Relaxed surfaces of InVO4 (I41/amd)

Miller indices refer to the conventional cell with roughly a = 6.9 Å, c = 6.2 Å. A slab's termination, or an adsorbate's site, needn't be the most stable one. Unless it was free, the lattice is the bulk crystal's, which may come from another functional.

A (100) slab (16 In, 64 O and 16 V atoms), relaxed in r2SCAN:
96
Lattice="6.8069 0 0 0 12.6603 0 0 0 27.4243" pbc="T T F"
O 5.195 2.975 7.234
O 5.193 9.301 7.233
O 1.543 3.543 7.314
O 1.555 9.874 7.306
O 0.604 1.143 8.376
O 3.258 1.499 8.413
V 4.957 4.053 8.446
O 3.524 4.997 8.419
O 6.162 5.341 8.387
O 0.592 7.477 8.357
O 3.246 7.827 8.415
V 4.967 10.38 8.446
O 3.538 11.325 8.422
O 6.175 11.666 8.383
V 1.811 2.416 8.498
V 1.803 8.747 8.49
In 1.47 5.385 8.644
In 5.298 1.061 8.677
In 5.289 7.389 8.678
In 1.481 11.714 8.655
O 5.208 3.005 9.835
O 5.224 9.326 9.834
O 1.602 3.416 9.916
O 1.596 9.754 9.91
O 1.617 6.105 10.636
O 1.749 12.444 10.634
O 5.171 0.429 10.73
O 5.045 6.748 10.722
In 5.141 2.456 11.892
O 3.718 4.502 11.909
O 6.381 4.515 11.931
In 5.028 8.774 11.886
O 3.854 10.809 11.87
V 1.757 0.807 11.992
O 0.416 1.874 12.024
O 3.075 1.89 12.009
In 1.653 3.945 11.997
V 5.038 5.58 11.998
V 1.617 7.135 11.988
O 0.279 8.177 12.044
O 2.941 8.24 11.969
In 1.773 10.285 11.986
O 6.519 10.876 11.953
V 5.176 11.911 11.998
O 1.636 6.011 13.287
O 1.812 12.339 13.287
O 5.154 0.196 13.396
O 4.988 6.533 13.392
O 5.21 2.946 13.96
O 4.971 9.283 13.953
O 1.579 3.435 14.071
O 1.816 9.756 14.06
O 0.491 1.081 15.358
O 3.138 1.456 15.37
V 1.699 2.334 15.381
V 5.113 3.864 15.367
O 3.679 4.755 15.449
O 6.328 5.111 15.447
In 1.65 5.487 15.375
O 2.898 7.417 15.372
O 0.251 7.781 15.357
V 1.687 8.666 15.375
V 5.079 10.195 15.362
O 6.513 11.089 15.434
In 1.736 11.815 15.376
In 5.16 0.679 15.474
In 5.036 7.01 15.471
O 3.864 11.438 15.462
O 5.309 2.673 16.612
O 4.894 9.001 16.607
O 1.528 3.395 16.707
O 1.849 9.736 16.699
O 5.488 0.064 17.518
O 1.392 6.082 17.454
O 4.713 6.392 17.517
O 1.99 12.418 17.455
In 5.541 2.008 18.681
In 1.258 4.17 18.699
In 4.656 8.338 18.676
In 2.13 10.501 18.693
O 3.505 1.762 18.817
V 1.265 7.145 18.849
O 6.691 8.091 18.815
V 2.123 0.816 18.853
V 4.663 5.368 18.939
V 5.533 11.697 18.939
O 5.969 4.127 19.019
O 3.27 4.441 19.03
O 4.226 10.457 19.012
O 0.119 10.77 19.033
O 0.813 2.038 19.064
O 2.575 8.368 19.051
O 1.168 6.021 20.048
O 2.224 12.349 20.049
O 5.518 0.194 20.111
O 4.675 6.527 20.109
